Relaxed surfaces of NaLuPt6Au2B2 (P6/mmm)

Miller indices refer to the conventional cell with roughly a = 5.5 Å, c = 7.6 Å. A slab's termination, or an adsorbate's site, needn't be the most stable one. Unless it was free, the lattice is the bulk crystal's, which may come from another functional.

A (0001) slab (4 Au, 4 B, 2 Lu, 2 Na and 12 Pt atoms), relaxed in r2SCAN with the first 12 atoms held:
24
Lattice="5.4683 0 0 -2.7342 4.7357 0 0 0 28.1407" pbc="T T F"
Pt 2.734 0 6.354
Pt -1.367 2.368 6.354
Pt 1.367 2.368 6.354
Lu 0 0 7.73
B 2.734 1.579 7.814
B 0 3.157 7.814
Pt 2.734 0 9.339
Pt -1.367 2.368 9.339
Pt 1.367 2.368 9.339
Na 0 0 11.655
Au 2.734 1.579 11.655
Au 0 3.157 11.655
Pt 2.734 0 13.981
Pt -1.367 2.368 13.981
Pt 1.367 2.368 13.981
Lu 0 0 15.44
B 2.734 1.579 15.484
B 0 3.157 15.484
Pt 2.734 0 16.948
Pt -1.367 2.368 16.948
Pt 1.367 2.368 16.948
Na 0 0 19.172
Au 2.734 1.579 19.295
Au 0 3.157 19.295

A (0001) slab with H added as an adsorbate (12 Au, 12 B, 1 H, 6 Lu, 6 Na and 36 Pt atoms), relaxed in r2SCAN with the first 36 atoms held:
73
Lattice="0 9.4714 0 -8.2025 4.7357 0 0 0 28.1407" pbc="T T F"
Au -2.734 1.579 6.353
Au -5.468 3.157 6.353
Au 0 3.157 6.353
Au -5.468 6.314 6.353
Au 0 6.314 6.353
Au -2.734 7.893 6.353
Na 0 0 6.461
Na -2.734 4.736 6.461
Na -5.468 9.471 6.461
Pt -4.101 2.368 8.701
Pt -1.367 2.368 8.701
Pt -5.468 4.736 8.701
Pt 0 4.736 8.701
Pt -6.835 7.104 8.701
Pt -4.101 7.104 8.701
Pt -1.367 7.104 8.701
Pt -2.734 9.471 8.701
Pt -6.835 11.839 8.701
Lu 0 0 10.178
B -2.734 1.579 10.178
B -5.468 3.157 10.178
B 0 3.157 10.178
Lu -2.734 4.736 10.178
B -5.468 6.314 10.178
B 0 6.314 10.178
B -2.734 7.893 10.178
Lu -5.468 9.471 10.178
Pt -4.101 2.368 11.655
Pt -1.367 2.368 11.655
Pt -5.468 4.736 11.655
Pt 0 4.736 11.655
Pt -6.835 7.104 11.655
Pt -4.101 7.104 11.655
Pt -1.367 7.104 11.655
Pt -2.734 9.471 11.655
Pt -6.835 11.839 11.655
Au -2.727 1.594 13.968
Au -0.003 3.149 13.968
Au -5.459 3.171 13.968
Au -5.474 6.307 13.968
Au -0.057 6.353 13.997
Au -2.672 7.863 13.997
Na -5.466 9.476 14.039
Na -8.196 4.747 14.05
Na -2.735 4.735 14.054
Pt -4.086 2.394 16.279
Pt -1.365 2.37 16.292
Pt -5.467 4.738 16.292
Pt -6.848 7.082 16.279
Pt -4.129 7.123 16.271
Pt -8.172 9.457 16.271
Pt -2.763 9.49 16.272
Pt -6.805 11.824 16.272
Pt -1.367 7.103 16.432
B -2.739 1.586 17.823
B -5.46 3.157 17.823
B -5.476 6.316 17.823
B -8.197 7.887 17.823
B -2.81 7.937 17.785
B -8.126 11.006 17.785
Lu -2.758 4.694 17.913
Lu -8.181 4.774 17.91
Lu -5.47 9.469 17.879
Pt -1.366 7.106 19.229
Pt -4.098 2.373 19.29
Pt -1.366 2.369 19.288
Pt -5.468 4.737 19.288
Pt -6.839 7.098 19.291
Pt -4.114 7.109 19.269
Pt -8.192 9.463 19.269
Pt -2.744 9.483 19.268
Pt -6.821 11.836 19.268
H -1.362 7.113 20.808

A (0001) slab with H added as an adsorbate (12 Au, 12 B, 1 H, 6 Lu, 6 Na and 36 Pt atoms), relaxed in r2SCAN with the first 36 atoms held:
73
Lattice="0 9.4714 0 -8.2025 4.7357 0 0 0 28.1407" pbc="T T F"
Au -2.734 1.579 6.353
Au -5.468 3.157 6.353
Au 0 3.157 6.353
Au -5.468 6.314 6.353
Au 0 6.314 6.353
Au -2.734 7.893 6.353
Na 0 0 6.461
Na -2.734 4.736 6.461
Na -5.468 9.471 6.461
Pt -4.101 2.368 8.701
Pt -1.367 2.368 8.701
Pt -5.468 4.736 8.701
Pt 0 4.736 8.701
Pt -6.835 7.104 8.701
Pt -4.101 7.104 8.701
Pt -1.367 7.104 8.701
Pt -2.734 9.471 8.701
Pt -6.835 11.839 8.701
Lu 0 0 10.178
B -2.734 1.579 10.178
B -5.468 3.157 10.178
B 0 3.157 10.178
Lu -2.734 4.736 10.178
B -5.468 6.314 10.178
B 0 6.314 10.178
B -2.734 7.893 10.178
Lu -5.468 9.471 10.178
Pt -4.101 2.368 11.655
Pt -1.367 2.368 11.655
Pt -5.468 4.736 11.655
Pt 0 4.736 11.655
Pt -6.835 7.104 11.655
Pt -4.101 7.104 11.655
Pt -1.367 7.104 11.655
Pt -2.734 9.471 11.655
Pt -6.835 11.839 11.655
Au -2.734 1.603 13.999
Au -5.441 3.142 13.981
Au -0.027 3.142 13.981
Na -8.194 4.732 14.044
Au -5.456 6.312 13.968
Au -0.012 6.312 13.968
Au -2.734 7.9 13.972
Na -5.476 9.467 14.044
Na -2.734 4.744 14.056
Pt -5.477 4.748 16.285
Pt -6.809 7.138 16.269
Pt -4.092 7.094 16.287
Pt -1.376 7.094 16.287
Pt -8.194 9.483 16.285
Pt -2.734 9.467 16.292
Pt -6.862 11.874 16.269
Pt -1.352 2.361 16.355
Pt -4.116 11.833 16.355
B -5.511 3.183 17.81
B -5.468 6.323 17.82
B 0 6.323 17.82
B -8.16 7.918 17.81
B -2.734 7.887 17.825
B -2.734 11.041 17.813
Lu -2.734 4.781 17.915
Lu -5.492 9.457 17.895
Lu -8.179 14.192 17.895
Pt -4.083 2.409 19.298
Pt -1.385 2.409 19.298
Pt -5.479 4.752 19.288
Pt -6.854 7.097 19.274
Pt -4.112 7.112 19.289
Pt -1.356 7.112 19.289
Pt -8.192 9.488 19.288
Pt -2.734 9.469 19.252
Pt -6.817 11.833 19.274
H -2.734 2.575 20.452

A (0001) slab with H added as an adsorbate (12 Au, 12 B, 1 H, 6 Lu, 6 Na and 36 Pt atoms), relaxed in r2SCAN with the first 36 atoms held:
73
Lattice="0 9.4714 0 -8.2025 4.7357 0 0 0 28.1407" pbc="T T F"
Pt -4.101 2.368 6.354
Pt -1.367 2.368 6.354
Pt -5.468 4.736 6.354
Pt 0 4.736 6.354
Pt -6.835 7.104 6.354
Pt -4.101 7.104 6.354
Pt -1.367 7.104 6.354
Pt -2.734 9.471 6.354
Pt -6.835 11.839 6.354
Lu 0 0 7.73
Lu -2.734 4.736 7.73
Lu -5.468 9.471 7.73
B -2.734 1.579 7.814
B -5.468 3.157 7.814
B 0 3.157 7.814
B -5.468 6.314 7.814
B 0 6.314 7.814
B -2.734 7.893 7.814
Pt -4.101 2.368 9.339
Pt -1.367 2.368 9.339
Pt -5.468 4.736 9.339
Pt 0 4.736 9.339
Pt -6.835 7.104 9.339
Pt -4.101 7.104 9.339
Pt -1.367 7.104 9.339
Pt -2.734 9.471 9.339
Pt -6.835 11.839 9.339
Na 0 0 11.655
Au -2.734 1.579 11.655
Au -5.468 3.157 11.655
Au 0 3.157 11.655
Na -2.734 4.736 11.655
Au -5.468 6.314 11.655
Au 0 6.314 11.655
Au -2.734 7.893 11.655
Na -5.468 9.471 11.655
Pt -4.097 2.37 13.971
Pt -1.364 2.369 13.992
Pt -5.472 4.738 13.971
Pt 0 4.733 13.992
Pt -6.838 7.105 13.992
Pt -4.106 7.106 13.971
Pt -1.367 7.099 13.971
Pt -2.73 9.474 13.971
Pt -6.836 11.835 13.971
Lu 0 0.012 15.449
Lu -2.724 4.73 15.449
Lu -5.478 9.466 15.449
B -2.723 1.585 15.467
B -5.468 3.157 15.459
B 0 3.157 15.519
B -5.479 6.321 15.467
B 0 6.302 15.467
B -2.734 7.893 15.459
Pt -4.072 2.404 16.916
Pt -5.514 4.743 16.916
Pt -4.13 7.14 16.916
Pt -1.384 7.06 16.916
Pt -2.688 9.478 16.916
Pt -6.819 11.796 16.916
Pt -1.351 2.377 16.992
Pt 0 4.718 16.992
Pt -6.851 7.113 16.992
Na 0 0.196 19.253
Au -5.468 3.157 19.286
Na -2.564 4.637 19.253
Au -5.163 6.138 19.277
Au 0 6.666 19.277
Au -2.734 7.893 19.286
Na -5.638 9.373 19.253
Au -3.039 10.874 19.277
Au 0 3.157 19.366
H 0 3.157 20.962

A (0001) slab with S added as an adsorbate (12 Au, 12 B, 6 Lu, 6 Na, 36 Pt and 1 S atoms), relaxed in r2SCAN with the first 36 atoms held:
73
Lattice="0 9.4714 0 -8.2025 4.7357 0 0 0 28.1407" pbc="T T F"
Au -2.734 1.579 6.353
Au -5.468 3.157 6.353
Au 0 3.157 6.353
Au -5.468 6.314 6.353
Au 0 6.314 6.353
Au -2.734 7.893 6.353
Na 0 0 6.461
Na -2.734 4.736 6.461
Na -5.468 9.471 6.461
Pt -4.101 2.368 8.701
Pt -1.367 2.368 8.701
Pt -5.468 4.736 8.701
Pt 0 4.736 8.701
Pt -6.835 7.104 8.701
Pt -4.101 7.104 8.701
Pt -1.367 7.104 8.701
Pt -2.734 9.471 8.701
Pt -6.835 11.839 8.701
Lu 0 0 10.178
B -2.734 1.579 10.178
B -5.468 3.157 10.178
B 0 3.157 10.178
Lu -2.734 4.736 10.178
B -5.468 6.314 10.178
B 0 6.314 10.178
B -2.734 7.893 10.178
Lu -5.468 9.471 10.178
Pt -4.101 2.368 11.655
Pt -1.367 2.368 11.655
Pt -5.468 4.736 11.655
Pt 0 4.736 11.655
Pt -6.835 7.104 11.655
Pt -4.101 7.104 11.655
Pt -1.367 7.104 11.655
Pt -2.734 9.471 11.655
Pt -6.835 11.839 11.655
Au -2.734 1.579 13.95
Au -5.468 3.228 13.977
Na -2.711 4.723 14.043
Au -5.468 6.314 14.024
Au 0 6.314 13.95
Au -8.142 7.858 13.977
Au -2.795 7.858 13.977
Na -5.468 9.498 14.043
Na -0.023 9.458 14.043
Pt -1.411 2.413 16.255
Pt -0.061 4.751 16.255
Pt -1.324 7.149 16.255
Pt -2.673 9.487 16.255
Pt -6.818 11.779 16.255
Pt -4.118 11.779 16.255
Pt -5.468 4.695 16.372
Pt -6.87 7.124 16.372
Pt -4.066 7.124 16.372
B -5.468 6.314 17.742
B -2.734 1.579 17.809
B -0.077 3.202 17.794
B 0 6.314 17.809
B -2.657 7.937 17.794
B -5.468 12.54 17.794
Lu -2.704 4.719 17.893
Lu -5.468 9.506 17.893
Lu -0.03 9.454 17.893
Pt -4.094 2.364 19.271
Pt -1.374 2.363 19.271
Pt -5.468 4.727 19.27
Pt 0.001 4.744 19.271
Pt -6.843 7.108 19.27
Pt -4.094 7.108 19.27
Pt -1.361 7.099 19.271
Pt -2.735 9.479 19.271
Pt -6.843 11.836 19.271
S -5.468 6.314 21.022

A (0001) slab with S added as an adsorbate (12 Au, 12 B, 6 Lu, 6 Na, 36 Pt and 1 S atoms), relaxed in r2SCAN with the first 36 atoms held:
73
Lattice="0 9.4714 0 -8.2025 4.7357 0 0 0 28.1407" pbc="T T F"
Pt -4.101 2.368 6.354
Pt -1.367 2.368 6.354
Pt -5.468 4.736 6.354
Pt 0 4.736 6.354
Pt -6.835 7.104 6.354
Pt -4.101 7.104 6.354
Pt -1.367 7.104 6.354
Pt -2.734 9.471 6.354
Pt -6.835 11.839 6.354
Lu 0 0 7.73
Lu -2.734 4.736 7.73
Lu -5.468 9.471 7.73
B -2.734 1.579 7.814
B -5.468 3.157 7.814
B 0 3.157 7.814
B -5.468 6.314 7.814
B 0 6.314 7.814
B -2.734 7.893 7.814
Pt -4.101 2.368 9.339
Pt -1.367 2.368 9.339
Pt -5.468 4.736 9.339
Pt 0 4.736 9.339
Pt -6.835 7.104 9.339
Pt -4.101 7.104 9.339
Pt -1.367 7.104 9.339
Pt -2.734 9.471 9.339
Pt -6.835 11.839 9.339
Na 0 0 11.655
Au -2.734 1.579 11.655
Au -5.468 3.157 11.655
Au 0 3.157 11.655
Na -2.734 4.736 11.655
Au -5.468 6.314 11.655
Au 0 6.314 11.655
Au -2.734 7.893 11.655
Na -5.468 9.471 11.655
Pt -4.095 2.379 13.964
Pt -1.364 2.366 13.978
Pt -5.471 4.737 13.978
Pt 0 4.724 13.965
Pt -6.837 7.1 13.985
Pt -4.111 7.097 13.965
Pt -1.373 7.093 13.96
Pt -2.736 9.471 13.999
Pt -6.835 11.838 13.999
B -0.019 6.3 15.431
B -2.737 7.869 15.431
B -2.714 1.621 15.487
B -0.024 3.129 15.487
B -5.442 3.196 15.487
Lu -2.743 4.72 15.476
Lu -8.184 4.769 15.46
B -5.481 6.279 15.487
Lu -5.46 9.485 15.495
Pt -4.079 2.406 16.938
Pt -0.016 4.741 16.89
Pt -6.852 7.076 16.947
Pt -4.089 7.092 16.89
Pt -1.349 7.135 16.908
Pt -2.694 9.497 16.899
Pt -6.833 11.887 16.899
Pt -1.362 2.374 17.035
Pt -5.466 4.743 17.035
Na -8.105 4.904 19.116
Au -0.124 6.304 19.28
Au -5.353 6.891 19.312
Au -2.681 7.78 19.28
Au -7.761 8.281 19.312
Au -2.924 10.726 19.276
Au -5.654 12.303 19.276
Na -2.846 4.541 19.431
Na -5.436 9.528 20.754
S -4.062 2.435 20.983

A (0001) slab (12 Au, 12 B, 6 Lu, 6 Na and 36 Pt atoms), relaxed in r2SCAN with the first 36 atoms held:
72
Lattice="0 9.4714 0 -8.2025 4.7357 0 0 0 28.1407" pbc="T T F"
Pt -4.101 2.368 6.354
Pt -1.367 2.368 6.354
Pt -5.468 4.736 6.354
Pt 0 4.736 6.354
Pt -6.835 7.104 6.354
Pt -4.101 7.104 6.354
Pt -1.367 7.104 6.354
Pt -2.734 9.471 6.354
Pt -6.835 11.839 6.354
Lu 0 0 7.73
Lu -2.734 4.736 7.73
Lu -5.468 9.471 7.73
B -2.734 1.579 7.814
B -5.468 3.157 7.814
B 0 3.157 7.814
B -5.468 6.314 7.814
B 0 6.314 7.814
B -2.734 7.893 7.814
Pt -4.101 2.368 9.339
Pt -1.367 2.368 9.339
Pt -5.468 4.736 9.339
Pt 0 4.736 9.339
Pt -6.835 7.104 9.339
Pt -4.101 7.104 9.339
Pt -1.367 7.104 9.339
Pt -2.734 9.471 9.339
Pt -6.835 11.839 9.339
Na 0 0 11.655
Au -2.734 1.579 11.655
Au -5.468 3.157 11.655
Au 0 3.157 11.655
Na -2.734 4.736 11.655
Au -5.468 6.314 11.655
Au 0 6.314 11.655
Au -2.734 7.893 11.655
Na -5.468 9.471 11.655
Pt -4.1 2.37 13.98
Pt -1.369 2.364 13.972
Pt -5.471 4.732 13.972
Pt -0.008 4.73 13.978
Pt -6.842 7.092 13.982
Pt -4.102 7.094 13.978
Pt -1.37 7.098 13.979
Pt -2.731 9.468 13.978
Pt -6.84 11.84 13.978
B -2.698 1.598 15.476
B -0.041 3.128 15.477
B -5.469 3.198 15.476
Lu -2.738 4.729 15.451
B -5.473 6.264 15.477
B -0.034 6.327 15.475
B -2.706 7.87 15.475
Lu -5.471 9.466 15.457
Lu -0.003 9.466 15.451
Pt -4.085 2.397 16.899
Pt -0.036 4.728 16.896
Pt -6.859 7.063 16.901
Pt -4.09 7.069 16.896
Pt -2.704 9.469 16.894
Pt -6.853 11.864 16.894
Pt -1.37 2.363 17.037
Pt -5.471 4.731 17.037
Pt -1.371 7.098 17.028
Na -2.749 4.71 19.084
Na -8.188 4.761 19.087
Au -5.461 6.665 19.29
Au -7.903 8.075 19.29
Au -3.014 8.053 19.286
Au -7.924 10.888 19.286
Au -3.035 10.866 19.288
Au -5.478 12.276 19.288
Na -5.468 9.473 20.443
